Relaxed surfaces of TiNbB4 (P6/mmm)

Miller indices refer to the conventional cell with roughly a = 3.1 Å, c = 6.5 Å. A slab's termination, or an adsorbate's site, needn't be the most stable one. Unless it was free, the lattice is the bulk crystal's, which may come from another functional.

A (10-12) slab (24 B, 6 Nb and 6 Ti atoms), relaxed in PBEsol:
36
Lattice="3.0576 0 0 0 8.3565 0 0 0 25.7735" pbc="T T F"
B 1.529 0.7 7.462
B 0 4.927 7.517
Nb 0 2.491 7.847
Ti 1.529 6.653 7.819
B 0 0.071 7.874
B 1.529 4.33 7.949
B 0 7.33 9.401
B 1.529 3.235 9.481
Nb 1.529 0.819 9.828
Ti 0 4.996 9.837
B 1.529 6.77 10.106
B 0 2.669 10.169
B 1.529 5.653 11.494
B 0 1.551 11.559
Ti 1.529 3.316 11.863
Nb 0 7.493 11.865
B 1.529 0.99 12.233
B 0 5.087 12.161
B 0 3.976 13.541
B 1.529 8.235 13.613
Ti 0 1.649 13.911
Nb 1.529 5.829 13.909
B 1.529 3.415 14.215
B 0 7.669 14.279
B 1.529 2.297 15.605
B 0 6.552 15.667
Nb 0 4.147 15.945
Ti 1.529 8.326 15.936
B 0 1.731 16.292
B 1.529 5.992 16.373
B 0 0.636 17.825
Nb 1.529 2.475 17.926
B 1.529 4.894 17.899
Ti 0 6.669 17.955
B 1.529 0.039 18.257
B 0 4.266 18.312

A (11-24) slab (40 B, 10 Nb and 10 Ti atoms), relaxed in PBEsol:
60
Lattice="5.296 0 0 0 8.8983 0 0 0 24.8503" pbc="T T F"
B 1.807 1.207 7.475
B 3.489 1.207 7.475
B 1.815 5.689 7.525
B 3.481 5.689 7.525
Ti 2.648 7.815 7.537
Nb 2.648 3.393 7.563
B 0.876 0.069 8.367
B 4.42 0.069 8.367
B 0.874 4.584 8.433
B 4.422 4.584 8.433
Nb 0 2.333 8.541
Ti 0 6.781 8.543
B 1.76 7.944 9.607
B 3.536 7.944 9.607
Nb 2.648 1.3 9.704
B 1.765 3.569 9.68
B 3.531 3.569 9.68
Ti 2.648 5.746 9.702
Nb 0 0.245 10.74
Ti 0 4.694 10.736
B 0.881 6.876 10.709
B 4.415 6.876 10.709
B 0.88 2.501 10.78
B 4.416 2.501 10.78
B 1.766 5.832 11.84
B 3.53 5.832 11.84
B 1.764 1.459 11.918
B 3.532 1.459 11.918
Ti 2.648 3.638 11.879
Nb 2.648 8.092 11.88
B 0.884 4.78 12.932
B 4.412 4.78 12.932
B 0.882 0.407 13.01
B 4.414 0.407 13.01
Ti 0 2.601 12.971
Nb 0 7.046 12.97
Ti 2.648 1.545 14.114
B 1.768 3.738 14.07
B 3.528 3.738 14.07
Nb 2.648 5.995 14.11
B 1.767 8.261 14.142
B 3.529 8.261 14.142
Ti 0 0.493 15.148
Nb 0 4.939 15.146
B 0.883 2.67 15.17
B 4.413 2.67 15.17
B 0.888 7.194 15.244
B 4.408 7.194 15.244
Nb 2.648 3.907 16.309
Ti 2.648 8.356 16.308
B 1.774 1.655 16.418
B 3.522 1.655 16.418
B 1.772 6.17 16.483
B 3.524 6.17 16.483
B 0.833 0.55 17.325
B 4.463 0.55 17.325
Nb 0 2.846 17.287
Ti 0 7.322 17.313
B 0.841 5.032 17.375
B 4.455 5.032 17.375

A (10-13) slab (56 B, 14 Nb and 14 Ti atoms), relaxed in PBEsol:
84
Lattice="3.0576 0 0 0 20.4832 0 0 0 26.479" pbc="T T F"
Ti 0 0.112 7.506
B 0 2.408 7.581
B 1.529 12.719 7.664
B 1.529 1.723 7.857
B 0 11.994 8.046
Nb 1.529 4.09 8.325
Nb 0 14.338 8.291
B 1.529 6.527 8.473
B 0 16.796 8.461
B 0 5.853 8.775
B 1.529 16.117 8.793
B 1.529 0.314 9.135
Ti 0 8.14 9.102
B 0 10.554 9.079
Ti 1.529 18.419 9.098
B 1.529 9.855 9.587
B 0 20.097 9.694
Nb 0 2.05 9.924
Nb 1.529 12.274 9.926
B 0 4.478 10.073
B 1.529 14.726 10.055
B 1.529 3.784 10.63
B 0 14.029 10.61
Ti 1.529 6.127 10.761
B 1.529 8.499 10.794
Ti 0 16.374 10.755
B 0 18.73 10.827
B 0 7.801 11.369
B 1.529 18.039 11.377
Nb 0 10.218 11.547
Nb 1.529 20.462 11.562
B 1.529 2.408 11.759
B 0 12.651 11.756
B 0 1.719 12.305
B 1.529 11.954 12.29
Ti 0 4.08 12.42
Ti 1.529 14.315 12.392
B 0 6.446 12.518
B 1.529 16.681 12.509
B 1.529 5.759 13.068
B 0 15.994 13.053
Nb 1.529 8.174 13.24
Nb 0 18.415 13.24
B 0 0.354 13.426
B 1.529 10.588 13.411
B 0 9.901 13.961
B 1.529 20.149 13.97
Ti 1.529 2.032 14.087
Ti 0 12.267 14.059
B 1.529 4.393 14.189
B 0 14.628 14.174
B 0 3.696 14.723
B 1.529 13.94 14.72
Nb 0 6.129 14.932
Nb 1.529 16.368 14.917
B 0 8.547 15.11
B 1.529 18.791 15.102
B 1.529 7.848 15.685
Ti 1.529 10.22 15.718
B 0 18.1 15.652
Ti 0 20.457 15.724
B 1.529 12.563 15.849
B 0 2.318 15.87
B 1.529 1.621 16.425
B 0 11.87 16.406
Nb 1.529 4.073 16.553
Nb 0 14.297 16.555
B 0 16.733 16.785
B 1.529 6.492 16.892
B 1.529 16.033 17.344
B 0 5.793 17.4
Ti 0 8.207 17.377
Ti 1.529 18.412 17.381
B 1.529 0.23 17.686
B 0 10.494 17.704
B 1.529 9.82 18.006
B 0 20.035 18.018
Nb 0 2.009 18.188
Nb 1.529 12.257 18.154
B 0 4.353 18.433
B 1.529 14.624 18.622
B 1.529 3.628 18.815
B 0 13.939 18.898
Ti 0 16.235 18.973

A (0001) slab (8 B, 2 Nb and 2 Ti atoms), relaxed in PBEsol with the first 6 atoms held:
12
Lattice="3.0576 0 0 -1.5288 2.648 0 0 0 26.1466" pbc="T T F"
Nb 0 0 10.622
B 1.529 0.883 12.293
B 0 1.765 12.293
Ti 0 0 13.854
B 1.529 0.883 15.415
B 0 1.765 15.415
Ti 0 0 7.488
B 1.529 0.883 8.934
B 0 1.765 8.934
Nb 0 0 17.066
B 1.529 0.883 18.704
B 0 1.765 18.704
